Relaxed point defects in Na2PbC4O8 (C2/c)

Each is one defect in a periodic cell, named by the atoms that it adds and removes. Nearby atoms may have rearranged, and its site needn't be the most stable one. Unless it was free, the lattice is the bulk crystal's, which may come from another functional.

Na in place of one O atom (C24Na13O47Pb6, charge +1), loosely relaxed in r2SCAN:
90
Lattice="-5.2204 8.3346 0.1451 -5.2204 -8.3346 0.1451 -4.6294 0 12.9345" pbc="T T T"
Na -3.428 -2.695 0.78
Na -3.407 2.859 0.848
Na -8.669 0.117 0.879
O -5.546 -7.195 1.073
O -5.527 -1.631 1.093
O -5.506 3.912 1.091
O -3.118 -0.427 1.401
O -8.345 -3.163 1.527
O -8.374 2.398 1.465
C -5.534 -6.07 1.636
C -5.515 -0.478 1.587
C -5.511 5.047 1.627
C -4.158 -5.378 1.838
O -6.541 0.225 1.832
C -4.131 0.167 1.867
O -6.558 -5.445 2.036
C -9.363 -2.584 1.989
O -6.554 5.678 1.984
O -4.145 -4.294 2.482
O -4.115 1.254 2.505
O -9.377 -1.47 2.584
Pb -6.356 2.142 3.316
Pb -6.41 7.699 3.273
Pb -6.354 -3.438 3.416
O -3.425 -1.527 4.079
O -8.63 -4.281 4.267
O -8.556 1.316 4.268
O -6.152 0.149 4.701
C -3.399 -2.592 4.752
C -8.637 -5.371 4.904
O -6.226 -5.369 4.934
C -8.547 0.203 4.866
O -6.219 5.878 4.982
C -7.176 -0.492 5.075
C -7.267 -6.042 5.189
O -4.403 -3.197 5.221
O -4.439 2.381 5.209
C -7.227 5.142 5.219
O -9.553 -0.373 5.349
O -7.166 -1.621 5.627
O -7.284 -7.197 5.685
O -7.193 3.998 5.729
Na -4.136 0.062 5.801
Na -9.263 -2.669 5.92
Na -9.29 2.864 5.944
Na -11.235 -0.448 6.799
Na -5.93 2.625 7.031
Na -5.809 -2.944 7.18
O -8.012 7.058 7.434
O -8.007 -3.822 7.499
O -7.993 1.619 7.527
O -5.565 0.396 7.723
C -8.132 -4.961 8.015
O -10.729 -2.246 8.097
C -7.938 0.498 8.085
O -11.03 2.919 8.078
C -7.921 5.977 8.064
C -6.553 -0.199 8.224
O -9.227 -5.521 8.336
C -6.905 -5.82 8.365
O -8.899 5.245 8.407
C -6.49 5.47 8.431
O -8.948 -0.119 8.561
O -6.526 -1.313 8.819
O -6.406 4.455 9.183
Na -10.445 1.234 9.47
Pb -8.708 -7.49 9.684
Pb -8.631 -2.199 9.883
Pb -8.428 3.514 10.031
O -5.676 1.572 10.616
O -10.829 -1.339 10.899
O -10.729 4.216 10.856
O -8.435 -5.657 11.211
O -8.349 5.456 11.318
C -10.841 -5.702 11.438
O -8.401 -0.275 11.427
C -10.773 5.347 11.42
C -10.813 -0.212 11.46
C -9.452 -5.038 11.647
O -6.588 -2.407 11.69
O -11.815 0.52 11.692
C -9.413 6.069 11.663
C -9.406 0.409 11.767
O -6.615 3.208 11.826
O -9.424 -3.936 12.243
O -9.431 7.183 12.225
O -9.394 1.564 12.262
Na -6.29 -0.115 12.352
Na -11.513 -2.891 12.614
Na -11.562 2.707 12.564

Na in place of one O atom (C24Na13O47Pb6, charge +3), relaxed in r2SCAN:
90
Lattice="-5.2204 8.3346 0.1451 -5.2204 -8.3346 0.1451 -4.6294 0 12.9345" pbc="T T T"
Na -8.556 -0.125 0.712
Na -3.406 2.847 0.695
Na -7.904 4.026 0.772
O -5.885 -1.296 1.075
O -5.546 3.845 1.095
O -5.295 -7.346 1.316
O -3.309 -0.341 1.278
C -5.708 -0.16 1.578
C -5.547 5.002 1.603
O -8.365 -3.27 1.668
C -4.242 0.299 1.836
O -6.624 0.666 1.871
O -6.618 5.618 1.898
C -9.403 -2.651 2.049
C -5.466 -6.352 2.058
O -6.44 -5.567 2.109
O -9.437 -1.544 2.64
O -4.062 1.318 2.571
C -9.441 2.361 3.047
O -8.972 3.476 2.956
Pb -6.644 7.562 3.276
Pb -6.47 -3.434 3.496
Pb -5.982 2.41 3.512
O -8.594 1.43 3.666
O -3.503 -1.537 4.161
O -8.522 -4.299 4.377
C -8.76 0.365 4.52
C -3.449 -2.605 4.84
O -6.349 0.386 4.775
O -6.254 5.726 4.784
O -6.077 -5.429 4.887
C -7.396 -0.309 4.864
C -8.481 -5.387 5.024
O -9.802 0.06 5.045
C -7.265 5.078 5.197
C -7.11 -6.067 5.266
O -7.483 -1.491 5.264
O -4.286 2.361 5.328
O -4.445 -3.171 5.359
O -7.138 -7.185 5.82
O -7.216 3.958 5.761
Na -4.095 0.079 5.921
Na -9.379 -2.655 5.98
Na -9.281 3.03 6.323
Na -5.733 -2.922 7.328
Na -5.775 2.744 7.29
O -7.881 1.608 7.447
O -7.884 -3.949 7.453
Na -11.072 -0.028 7.476
O -7.915 7.22 7.617
C -7.847 0.458 7.935
O -5.441 0.496 7.86
O -10.691 -2.305 7.967
O -10.715 3.149 8.027
C -7.886 -5.033 8.103
C -7.862 6.066 8.114
O -8.864 -0.269 8.174
C -6.453 -0.153 8.245
C -6.462 5.427 8.328
O -8.861 5.361 8.437
C -11.736 2.62 8.517
O -8.915 -5.605 8.563
O -6.423 -1.269 8.833
O -6.407 4.34 8.962
O -11.75 1.562 9.223
Pb -8.642 -2.22 9.552
Pb -8.8 -7.718 9.818
Pb -8.532 3.443 9.895
O -5.621 1.586 10.675
O -10.883 4.313 10.655
O -10.631 -1.606 10.95
O -8.348 -0.259 11.161
C -10.742 -0.414 11.364
Na -11.462 2.331 11.448
C -10.894 5.341 11.386
O -8.483 5.361 11.369
C -10.834 -5.712 11.54
C -9.392 0.377 11.502
C -9.526 6.029 11.636
O -11.808 0.128 11.738
O -8.431 -5.879 11.8
O -6.689 -2.512 11.817
O -6.64 3.234 11.794
C -9.46 -5.171 12.027
O -9.416 1.526 12.008
O -9.531 7.186 12.126
Na -6.307 -0.077 12.31
Na -11.65 -2.906 12.612
O -9.454 -4.085 12.666
Na -8.67 -1.98 12.819

Na in place of one O atom (C24Na13O47Pb6, charge -1), relaxed in r2SCAN:
90
Lattice="-5.2204 8.3346 0.1451 -5.2204 -8.3346 0.1451 -4.6294 0 12.9345" pbc="T T T"
Na -3.383 2.858 0.715
Na -3.416 -2.693 0.814
O -5.564 -7.199 1.077
O -5.538 -1.617 1.133
O -5.478 3.843 1.101
Na -8.74 0.045 1.173
O -3.094 -0.426 1.404
C -5.497 -0.417 1.467
O -6.488 0.384 1.516
O -8.329 -3.274 1.617
O -8.416 2.352 1.589
C -5.579 -6.084 1.658
C -5.503 4.976 1.661
C -4.114 0.192 1.81
C -4.21 -5.399 1.915
O -6.617 -5.469 2.022
O -6.545 5.6 1.986
C -9.341 -2.691 2.09
O -4.105 1.284 2.445
O -4.21 -4.31 2.541
O -9.325 -1.614 2.747
Pb -6.273 2.121 3.433
Pb -6.464 7.682 3.457
Pb -6.486 -3.624 3.64
O -3.445 -1.668 4.016
O -8.525 1.326 4.394
O -6.21 -0.058 4.453
O -8.628 -4.349 4.715
C -3.419 -2.699 4.741
O -6.265 -5.634 4.897
O -6.238 5.718 4.935
C -7.217 -0.586 5.023
C -8.553 0.201 4.969
C -8.635 -5.563 5.134
C -7.338 -6.291 5.201
C -7.258 5.015 5.187
O -7.341 -7.584 5.282
O -4.422 -3.249 5.278
O -4.507 2.145 5.257
O -9.555 -0.32 5.521
O -7.204 -1.677 5.637
Na -4.197 -0.121 5.671
O -7.247 3.862 5.687
Na -9.326 -2.625 6.13
Na -9.436 2.79 6.119
Na -5.958 2.601 7.025
Na -11.123 0.172 7.246
Na -5.788 -3.124 7.288
O -7.988 7.095 7.374
O -5.643 0.342 7.519
O -7.939 -3.664 7.745
O -7.972 1.695 7.664
C -7.171 -5.969 7.755
O -11.08 2.686 7.818
C -8.152 -4.947 7.908
C -7.885 6.025 8.019
O -10.71 -2.108 8.091
C -7.954 0.529 8.139
C -6.585 -0.211 8.151
O -9.356 -5.35 8.285
O -8.844 5.271 8.362
C -11.675 -2.757 8.569
O -8.959 -0.096 8.581
O -6.515 -1.308 8.764
Pb -8.705 -7.457 9.17
O -6.351 4.591 9.206
Pb -8.62 -2.255 9.741
Pb -8.334 3.527 10.011
Na -11.525 2.637 10.067
O -5.649 1.617 10.556
O -10.625 4.437 10.717
O -10.746 -1.319 10.951
O -8.333 -5.638 11.093
C -10.705 -0.09 11.195
O -11.688 0.706 11.17
C -10.75 -5.681 11.39
O -8.308 -0.157 11.391
C -10.661 5.487 11.422
O -8.255 5.464 11.406
C -9.333 -5.052 11.6
C -9.332 0.536 11.577
O -6.474 -2.308 11.728
O -6.496 3.262 11.812
C -9.286 6.113 11.766
O -9.363 1.712 12.061
O -9.293 -3.993 12.277
Na -6.202 -0.075 12.312
O -9.28 7.18 12.413
Na -11.396 -2.872 12.611
Na -11.479 2.358 12.91

Na in place of one O atom (C24Na13O47Pb6, charge -3), relaxed in r2SCAN:
90
Lattice="-5.2204 8.3346 0.1451 -5.2204 -8.3346 0.1451 -4.6294 0 12.9345" pbc="T T T"
Na -8.608 0.135 0.649
Na -3.414 2.868 0.649
Na -3.475 -2.723 0.812
O -5.521 -7.21 0.987
O -5.495 3.924 1.019
O -5.571 -1.834 1.249
O -3.118 -0.502 1.291
C -5.515 -0.562 1.439
O -8.376 2.378 1.449
C -5.533 -6.099 1.582
C -4.228 0.105 1.583
C -5.528 5.029 1.621
O -8.359 -3.264 1.67
O -6.598 0.139 1.728
C -4.165 -5.419 1.842
O -6.569 -5.483 1.957
O -6.586 5.621 1.971
C -9.379 -2.634 2.076
O -4.205 1.303 2.101
O -4.156 -4.367 2.529
O -9.383 -1.533 2.679
Pb -6.255 1.948 3.152
Pb -6.584 7.74 3.262
Pb -6.41 -3.519 3.525
O -3.462 -1.645 3.992
O -6.154 -0.06 4.535
O -8.467 1.355 4.463
O -8.578 -4.285 4.66
C -3.399 -2.652 4.748
O -6.222 -5.587 4.878
O -6.224 5.859 4.912
C -7.18 -0.593 5.048
C -8.497 0.231 5.036
C -7.3 -6.238 5.127
C -8.601 -5.502 5.054
O -7.333 -7.529 5.211
O -4.463 2.2 5.175
O -4.392 -3.237 5.265
C -7.213 5.15 5.259
O -7.205 -1.723 5.595
O -9.479 -0.262 5.646
Na -4.177 -0.044 5.712
O -7.166 4.082 5.911
Na -9.388 2.854 6.127
Na -9.328 -2.606 6.153
Na -5.884 2.565 6.946
Na -11.194 0.178 7.121
O -8.032 7.143 7.337
Na -5.862 -3.099 7.382
O -5.711 0.308 7.528
O -8.022 -3.735 7.683
O -7.933 1.789 7.651
C -7.046 -5.941 7.926
O -10.984 2.777 7.869
C -8.108 -4.993 7.955
C -7.924 6.106 8.041
O -10.764 -1.951 8.108
C -6.666 -0.178 8.19
C -7.992 0.653 8.198
O -9.3 -5.493 8.327
O -8.878 5.375 8.433
C -11.7 -2.64 8.591
O -9.028 0.162 8.731
O -6.646 -1.271 8.813
O -6.331 4.708 9.219
Pb -8.549 -7.418 9.341
Pb -8.749 -2.065 10.048
Na -10.775 1.914 9.955
Pb -8.273 3.474 10.01
O -5.658 1.578 10.573
O -10.685 4.172 10.744
O -8.349 -5.698 11.162
O -10.731 -1.346 11.228
C -10.76 -5.708 11.386
O -8.301 -0.168 11.435
C -10.747 5.259 11.392
O -8.335 5.342 11.446
C -9.357 -5.09 11.617
C -10.663 -0.097 11.599
O -6.569 -2.541 11.704
O -11.75 0.617 11.731
C -9.409 5.966 11.723
C -9.37 0.524 11.756
O -6.513 3.26 11.773
O -9.316 1.839 11.917
O -9.324 -4.015 12.272
Na -6.275 -0.166 12.317
O -9.453 7.071 12.304
Na -11.527 2.703 12.619
Na -11.462 -2.916 12.687

Na in place of one O atom (C24Na13O47Pb6, charge +2, atomic moments summing to 0.7 μB), loosely relaxed in r2SCAN:
90
Lattice="-5.2204 8.3346 0.1451 -5.2204 -8.3346 0.1451 -4.6294 0 12.9345" pbc="T T T"
Na -3.364 2.803 0.645
Na -8.602 -0.123 0.815
O -5.753 3.827 0.927
O -5.774 -1.324 1.04
O -3.248 -0.267 1.312
Na -8.227 3.862 1.274
O -5.432 -7.54 1.375
O -8.504 -3.357 1.529
C -5.704 4.963 1.478
C -5.648 -0.184 1.553
O -6.588 0.619 1.817
O -6.746 5.62 1.802
C -4.303 5.58 1.818
O -6.353 -5.544 1.917
C -4.214 0.333 1.852
C -5.428 -6.445 2.031
O -9.525 -1.691 2.636
O -4.088 1.365 2.581
C -9.562 2.22 3.082
Pb -6.567 7.575 3.262
Pb -6.341 -3.638 3.385
O -9.191 3.404 3.385
O -8.584 1.203 3.499
Pb -6.054 2.374 3.519
O -3.479 -1.539 4.154
O -8.557 -4.326 4.316
C -8.706 0.303 4.489
O -6.244 5.659 4.74
O -6.293 0.384 4.766
O -6.158 -5.436 4.933
C -3.437 -2.593 4.854
C -7.343 -0.312 4.93
C -8.55 -5.385 5.002
O -9.75 -0.007 5.05
C -7.262 5.057 5.2
C -7.197 -6.06 5.304
O -4.369 2.385 5.318
O -4.433 -3.122 5.407
O -7.4 -1.429 5.476
O -7.219 3.958 5.803
O -7.223 -7.16 5.894
Na -9.353 -2.644 5.937
Na -4.11 0.068 5.912
Na -9.294 3.001 6.169
Na -5.767 -2.899 7.265
Na -5.75 2.744 7.303
Na -11.03 -0.002 7.424
O -7.864 1.595 7.37
O -7.879 -3.961 7.457
O -7.893 7.267 7.617
O -10.693 -2.311 7.903
C -7.837 0.473 7.924
O -5.427 0.501 7.898
O -10.688 3.152 7.978
C -7.851 -5.023 8.135
C -7.858 6.105 8.096
O -8.862 -0.222 8.22
C -6.448 -0.145 8.255
C -6.467 5.437 8.273
O -8.868 5.418 8.427
C -11.689 2.644 8.534
O -8.87 -5.591 8.63
O -6.441 -1.266 8.835
O -6.421 4.343 8.899
O -11.674 1.618 9.281
Pb -8.658 -2.173 9.594
Pb -8.557 3.477 9.811
Pb -8.691 -7.687 9.872
O -10.866 4.345 10.57
O -5.54 1.585 10.73
O -10.737 -1.455 10.816
O -8.358 -0.272 11.214
O -8.446 5.348 11.288
C -10.856 5.394 11.275
C -10.765 -0.308 11.35
C -10.79 -5.674 11.539
C -9.383 0.402 11.541
O -6.645 -2.387 11.631
C -9.473 6.027 11.58
O -6.611 3.284 11.712
O -11.791 0.266 11.794
Na -11.378 2.531 11.82
O -8.417 -5.861 11.967
C -9.436 -5.113 12.065
O -9.355 1.541 12.069
O -9.451 7.156 12.131
Na -6.225 -0.064 12.34
O -9.438 -3.978 12.617
Na -11.638 -2.859 12.552
Na -8.445 -1.985 12.903

Na in place of one O atom (C24Na13O47Pb6, charge -2, atomic moments summing to 0.6 μB), loosely relaxed in r2SCAN:
90
Lattice="-5.2204 8.3346 0.1451 -5.2204 -8.3346 0.1451 -4.6294 0 12.9345" pbc="T T T"
Na -8.635 0.125 0.698
Na -3.409 2.86 0.657
Na -3.456 -2.724 0.84
O -5.53 -7.183 0.946
O -5.486 3.906 1.044
O -5.548 -1.76 1.238
O -3.109 -0.476 1.346
C -5.508 -0.521 1.497
O -8.373 2.347 1.509
C -5.541 -6.093 1.575
O -8.339 -3.265 1.641
C -5.51 5.022 1.629
C -4.17 0.139 1.697
O -6.555 0.216 1.691
C -4.167 -5.429 1.869
O -6.576 -5.481 1.956
O -6.56 5.627 1.975
C -9.354 -2.636 2.058
O -4.157 1.303 2.233
O -4.159 -4.374 2.552
O -9.347 -1.528 2.652
Pb -6.28 2.026 3.264
Pb -6.492 7.718 3.35
Pb -6.436 -3.582 3.584
O -3.439 -1.641 3.988
O -6.168 -0.052 4.508
O -8.477 1.36 4.452
O -8.585 -4.301 4.695
C -3.396 -2.653 4.739
O -6.233 -5.611 4.88
O -6.216 5.821 4.917
C -7.19 -0.585 5.036
C -8.514 0.227 5.01
C -8.61 -5.52 5.093
O -7.34 -7.548 5.239
C -7.314 -6.257 5.154
O -4.479 2.189 5.208
C -7.22 5.119 5.239
O -4.396 -3.222 5.262
O -7.203 -1.704 5.602
O -9.51 -0.28 5.584
Na -4.186 -0.067 5.706
O -7.184 4.03 5.857
Na -9.391 2.858 6.117
Na -9.326 -2.606 6.154
Na -5.9 2.582 6.982
Na -11.168 0.195 7.153
Na -5.837 -3.089 7.349
O -8.016 7.14 7.342
O -5.683 0.32 7.54
O -7.946 1.758 7.649
O -7.998 -3.68 7.735
O -11.005 2.787 7.836
C -7.073 -5.917 7.876
C -8.116 -4.952 7.96
C -7.911 6.096 8.032
O -10.747 -1.98 8.11
C -6.639 -0.183 8.188
C -7.979 0.617 8.185
O -9.31 -5.427 8.335
O -8.865 5.361 8.419
C -11.693 -2.666 8.577
O -9.006 0.089 8.701
O -6.61 -1.278 8.811
O -6.332 4.67 9.194
Pb -8.605 -7.408 9.293
Pb -8.711 -2.143 9.913
Na -10.896 2.063 9.969
Pb -8.265 3.501 9.985
O -5.683 1.613 10.522
O -10.699 4.188 10.766
O -8.358 -5.711 11.168
O -10.755 -1.37 11.154
C -10.775 -5.697 11.371
O -8.33 -0.183 11.439
C -10.751 5.284 11.395
O -8.332 5.358 11.429
C -10.712 -0.133 11.485
C -9.362 -5.099 11.629
O -11.77 0.597 11.624
O -6.568 -2.493 11.684
C -9.386 0.512 11.668
C -9.4 5.981 11.723
O -6.525 3.264 11.768
O -9.366 1.793 11.913
O -9.32 -4.041 12.311
Na -6.27 -0.163 12.306
O -9.44 7.077 12.317
Na -11.444 -2.92 12.695
Na -11.54 2.658 12.677

Pb in place of one Na atom (C24Na11O48Pb7, charge +1), loosely relaxed in r2SCAN:
90
Lattice="-5.2204 8.3346 0.1451 -5.2204 -8.3346 0.1451 -4.6294 0 12.9345" pbc="T T T"
Na -3.468 -2.665 0.701
Na -3.485 2.874 0.702
Pb -8.647 0.036 0.881
O -5.609 -7.125 1.004
O -5.565 -1.538 1.008
O -5.601 3.883 1.048
O -3.1 -0.4 1.349
O -8.428 -3.165 1.482
O -8.39 2.397 1.529
C -5.582 -5.998 1.585
C -5.482 -0.456 1.628
C -5.6 4.997 1.624
C -4.193 -5.345 1.849
O -6.599 -5.35 1.927
C -4.092 0.191 1.852
C -4.223 5.655 1.889
O -6.623 5.655 1.971
O -6.477 0.197 2.085
O -4.174 -4.257 2.469
O -4.064 1.271 2.503
O -9.444 -1.613 2.731
Pb -6.385 -3.407 3.466
Pb -6.271 2.161 3.525
Pb -6.441 7.622 3.456
O -3.406 -1.536 4.164
O -8.562 1.251 4.221
O -8.582 -4.278 4.318
O -6.16 -5.412 4.782
C -3.387 -2.636 4.788
C -8.564 -5.375 4.942
C -8.565 0.181 4.899
O -6.152 0.206 4.906
O -6.196 5.705 4.861
C -7.186 -6.059 5.151
O -4.398 -3.236 5.239
C -7.184 -0.475 5.189
C -7.222 5.037 5.186
O -4.352 2.376 5.28
O -9.582 -0.385 5.375
O -7.175 -7.192 5.689
O -7.172 -1.622 5.7
O -7.204 3.895 5.709
Na -4.045 0.098 5.908
Na -9.284 -2.653 6.041
Na -9.292 2.82 6.024
Na -5.775 -2.874 7.212
Na -5.785 2.689 7.244
Na -10.995 -0.09 7.346
O -7.87 -3.912 7.499
O -7.881 1.614 7.507
O -7.881 7.179 7.485
O -5.47 0.411 7.842
O -10.694 3.176 7.941
O -10.694 -2.361 7.978
C -7.867 0.48 8.047
C -7.868 6.055 8.044
C -7.864 -5.039 8.051
C -6.484 -0.182 8.302
C -6.487 5.389 8.299
O -8.899 -5.673 8.421
O -8.893 -0.188 8.373
C -11.708 2.6 8.416
O -8.896 5.4 8.391
O -6.472 -1.281 8.924
O -6.479 4.293 8.929
O -11.71 1.496 9.028
Pb -8.724 -7.662 9.753
Pb -8.684 -2.132 9.791
Pb -8.683 3.429 9.793
O -5.712 1.532 10.552
O -10.922 4.26 10.706
O -10.897 -1.284 10.776
O -8.459 -0.172 11.222
C -5.696 2.604 11.217
C -10.858 -0.165 11.344
C -10.933 5.352 11.34
O -8.516 5.432 11.271
O -8.504 -5.803 11.364
C -9.572 6.062 11.542
C -9.474 0.483 11.593
C -9.522 -5.11 11.668
O -6.726 -2.431 11.699
O -6.706 3.193 11.69
O -11.866 0.474 11.777
O -9.626 7.241 11.998
O -9.495 -3.993 12.24
O -9.46 1.594 12.178
Na -6.439 -0.077 12.275
Na -11.558 2.743 12.411
Na -11.579 -2.917 12.464

Pb in place of one Na atom (C24Na11O48Pb7, charge +3), loosely relaxed in r2SCAN:
90
Lattice="-5.2204 8.3346 0.1451 -5.2204 -8.3346 0.1451 -4.6294 0 12.9345" pbc="T T T"
Na -3.474 -2.685 0.709
Na -3.468 2.884 0.711
Pb -8.637 0.099 0.817
O -5.624 -1.503 0.886
O -5.52 -7.269 1.015
O -5.57 3.885 1.131
O -8.44 -3.095 1.395
O -3.191 -0.445 1.417
C -5.585 -0.452 1.534
O -8.331 2.28 1.507
C -5.524 -6.12 1.586
C -5.6 5.011 1.678
C -4.148 -5.454 1.828
C -4.222 5.756 1.762
O -6.552 -5.507 1.92
O -6.59 0.243 1.923
C -4.17 0.18 1.894
O -6.621 5.633 2.07
O -4.113 -4.365 2.422
O -9.492 -1.379 2.389
O -4.155 1.23 2.57
Pb -6.333 -3.474 3.541
Pb -6.52 7.644 3.501
Pb -6.308 2.212 3.606
O -3.436 -1.56 4.175
O -8.576 1.252 4.231
O -8.581 -4.284 4.3
O -6.17 -5.435 4.821
C -3.403 -2.665 4.787
O -6.167 0.167 4.834
C -8.582 -5.38 4.929
C -8.583 0.15 4.857
O -6.213 5.73 4.91
C -7.213 -6.081 5.148
C -7.197 -0.52 5.11
O -4.413 -3.291 5.21
C -7.229 5.029 5.186
O -9.605 -0.44 5.293
O -4.38 2.38 5.263
O -7.212 -7.235 5.638
O -7.183 -1.69 5.568
O -7.202 3.858 5.648
Na -4.088 0.077 5.905
Na -9.295 -2.67 6.058
Na -9.298 2.804 6.05
Na -5.763 -2.866 7.23
Na -11.014 -0.08 7.332
Na -5.765 2.714 7.271
O -7.88 7.188 7.502
O -7.858 -3.887 7.557
O -7.87 1.688 7.605
O -5.465 0.427 7.831
O -10.676 -2.329 8.032
O -10.672 3.194 7.987
C -7.847 -5.028 8.08
C -7.859 0.512 8.051
C -7.859 6.063 8.056
O -8.888 -0.182 8.3
C -6.481 -0.162 8.29
C -6.475 5.41 8.328
O -8.886 -5.674 8.419
O -8.883 5.397 8.395
C -11.689 2.617 8.456
O -6.477 -1.267 8.903
O -6.465 4.309 8.95
O -11.692 1.517 9.075
Pb -8.735 -7.661 9.698
Pb -8.677 -2.105 9.723
Pb -8.644 3.416 9.719
O -5.68 1.5 10.552
O -10.868 4.389 10.712
O -10.973 -1.253 10.82
O -8.516 -0.119 11.158
C -5.665 2.573 11.218
O -8.457 5.497 11.335
O -8.472 -5.853 11.384
C -10.901 -0.168 11.41
C -10.908 5.453 11.364
C -9.506 0.524 11.595
C -9.486 -5.144 11.67
O -6.68 -2.308 11.717
O -6.678 3.146 11.703
C -9.474 6.113 11.659
O -11.874 0.478 11.957
O -9.446 -4.027 12.24
O -9.482 1.611 12.215
Na -6.502 -0.021 12.265
O -9.564 7.233 12.276
Na -11.517 -2.983 12.415
Na -11.513 2.804 12.388

Pb in place of one Na atom (C24Na11O48Pb7, charge -1, atomic moments summing to 1.3 μB), loosely relaxed in r2SCAN:
90
Lattice="-5.2204 8.3346 0.1451 -5.2204 -8.3346 0.1451 -4.6294 0 12.9345" pbc="T T T"
Na -3.482 -2.708 0.706
Pb -8.681 0.042 0.841
Na -3.464 2.852 0.763
O -5.599 -1.538 0.983
O -5.573 -7.326 1.128
O -5.602 3.749 1.193
O -8.407 -3.218 1.431
O -3.144 -0.425 1.358
C -5.523 -6.093 1.597
C -5.518 -0.476 1.643
O -8.358 2.296 1.583
C -5.571 4.966 1.589
C -4.251 -5.439 1.797
C -4.253 5.632 1.757
O -6.622 -5.475 1.91
C -4.133 0.171 1.869
O -6.626 5.636 1.912
O -6.508 0.147 2.144
O -4.227 -4.252 2.311
O -9.467 -1.554 2.519
O -4.101 1.245 2.524
Pb -6.377 -3.542 3.243
Pb -6.411 7.604 3.287
Pb -6.36 2.207 3.435
O -3.399 -1.539 4.142
O -8.593 -4.306 4.304
O -8.566 1.278 4.307
O -6.16 -5.434 4.783
C -3.381 -2.635 4.772
O -6.184 5.678 4.817
C -8.56 0.18 4.933
O -6.151 0.226 4.931
C -8.568 -5.388 4.952
C -7.186 -6.07 5.16
O -4.386 -3.223 5.248
C -7.172 -0.462 5.22
C -7.214 5.037 5.168
O -4.348 2.386 5.334
O -9.577 -0.415 5.376
O -7.177 -7.189 5.73
O -7.207 3.911 5.734
O -7.162 -1.594 5.761
Na -4.045 0.087 5.872
Na -9.273 -2.678 5.989
Na -9.304 2.849 6.034
Na -5.767 -2.874 7.162
Na -5.787 2.695 7.232
Na -10.996 -0.123 7.313
O -7.869 -3.904 7.484
O -7.89 1.603 7.501
O -7.889 7.161 7.467
O -10.705 -2.395 7.935
O -5.469 0.443 7.872
O -10.703 3.194 7.943
C -7.877 6.045 8.044
C -7.872 -5.017 8.068
C -7.87 0.479 8.06
C -6.479 -0.173 8.31
C -6.492 5.377 8.29
O -8.89 -0.187 8.403
C -11.721 2.603 8.393
O -8.905 5.402 8.409
O -8.906 -5.608 8.497
O -6.456 -1.287 8.901
O -11.732 1.472 8.949
O -6.483 4.296 8.944
Pb -8.736 -7.661 9.851
Pb -8.623 -2.162 9.855
Pb -8.692 3.51 9.924
O -10.861 -1.265 10.713
O -5.709 1.528 10.68
O -10.859 4.209 10.893
O -8.424 -0.204 11.267
C -10.82 -0.135 11.268
C -5.693 2.634 11.294
O -8.488 5.478 11.284
C -10.878 5.374 11.436
O -8.514 -5.778 11.458
O -11.823 0.546 11.621
C -9.441 0.466 11.612
C -9.58 6.091 11.576
C -9.535 -5.054 11.691
O -6.724 -2.396 11.707
O -6.712 3.237 11.731
O -9.616 7.336 11.905
O -9.504 -3.852 12.066
O -9.418 1.557 12.231
Na -6.417 -0.099 12.35
Na -11.607 -2.867 12.456
Na -11.558 2.72 12.521

Pb in place of one Na atom (C24Na11O48Pb7, charge -3, atomic moments summing to 1.3 μB), loosely relaxed in r2SCAN:
90
Lattice="-5.2204 8.3346 0.1451 -5.2204 -8.3346 0.1451 -4.6294 0 12.9345" pbc="T T T"
Na -3.505 -2.67 0.698
Na -3.491 2.852 0.722
Pb -8.678 0.013 0.848
O -5.606 -7.406 1.134
O -5.644 -1.678 1.136
O -5.64 3.781 1.155
C -5.549 -6.103 1.435
O -3.148 -0.46 1.359
O -8.428 -3.232 1.473
O -8.383 2.248 1.488
C -4.295 -5.468 1.637
C -5.513 -0.496 1.612
C -5.589 4.994 1.58
O -6.652 -5.487 1.819
C -4.205 0.136 1.795
C -4.275 5.626 1.804
O -6.647 5.676 1.884
O -6.549 0.196 2.033
O -4.246 -4.27 2.149
O -4.161 1.286 2.381
O -9.48 -1.586 2.609
Pb -6.352 -3.567 3.106
Pb -6.477 7.674 3.213
Pb -6.327 2.156 3.29
O -3.4 -1.528 4.193
O -8.588 -4.316 4.313
O -8.556 1.279 4.304
O -6.152 -5.473 4.767
C -3.37 -2.631 4.805
O -6.177 5.681 4.808
C -8.562 -5.401 4.948
O -6.135 0.202 4.882
C -8.547 0.194 4.95
C -7.18 -6.089 5.156
C -7.159 -0.459 5.215
C -7.198 5.042 5.179
O -4.368 -3.223 5.291
O -4.341 2.367 5.329
O -9.555 -0.379 5.439
O -7.185 -7.202 5.746
O -7.154 -1.571 5.798
O -7.189 3.927 5.767
Na -4.052 0.087 5.906
Na -9.265 -2.66 5.975
Na -9.291 2.847 6.02
Na -5.757 -2.872 7.179
Na -5.788 2.667 7.195
Na -10.998 -0.114 7.33
O -7.864 -3.904 7.438
O -7.89 1.594 7.494
O -7.894 7.146 7.463
O -10.708 -2.377 7.925
O -5.492 0.428 7.873
O -10.71 3.184 7.898
C -7.874 -5.005 8.042
C -7.889 0.481 8.086
C -7.878 6.039 8.057
C -6.502 -5.724 8.233
C -6.5 -0.187 8.325
C -6.485 5.376 8.279
O -8.892 5.398 8.446
O -8.913 -5.589 8.466
O -8.91 -0.154 8.463
O -6.477 -1.301 8.91
O -6.454 4.281 8.907
O -11.733 1.492 8.957
Pb -8.75 -7.551 9.983
Pb -8.69 -2.216 10.026
Pb -8.575 3.437 10.014
O -10.849 4.188 10.847
O -10.843 -1.284 10.895
O -5.661 1.521 10.862
O -8.42 -0.21 11.346
O -8.475 5.43 11.32
C -10.787 -0.108 11.382
C -10.869 5.343 11.396
O -8.471 -5.739 11.483
C -9.572 6.06 11.548
C -10.843 -5.656 11.577
C -9.441 0.512 11.627
O -6.709 -2.421 11.676
O -11.812 0.577 11.699
C -9.528 -5.035 11.814
O -6.697 3.308 11.755
O -9.62 7.307 11.83
O -9.375 1.717 12.03
O -9.45 -3.764 12.057
Na -6.411 -0.116 12.363
Na -11.571 -2.861 12.517
Na -11.569 2.74 12.498
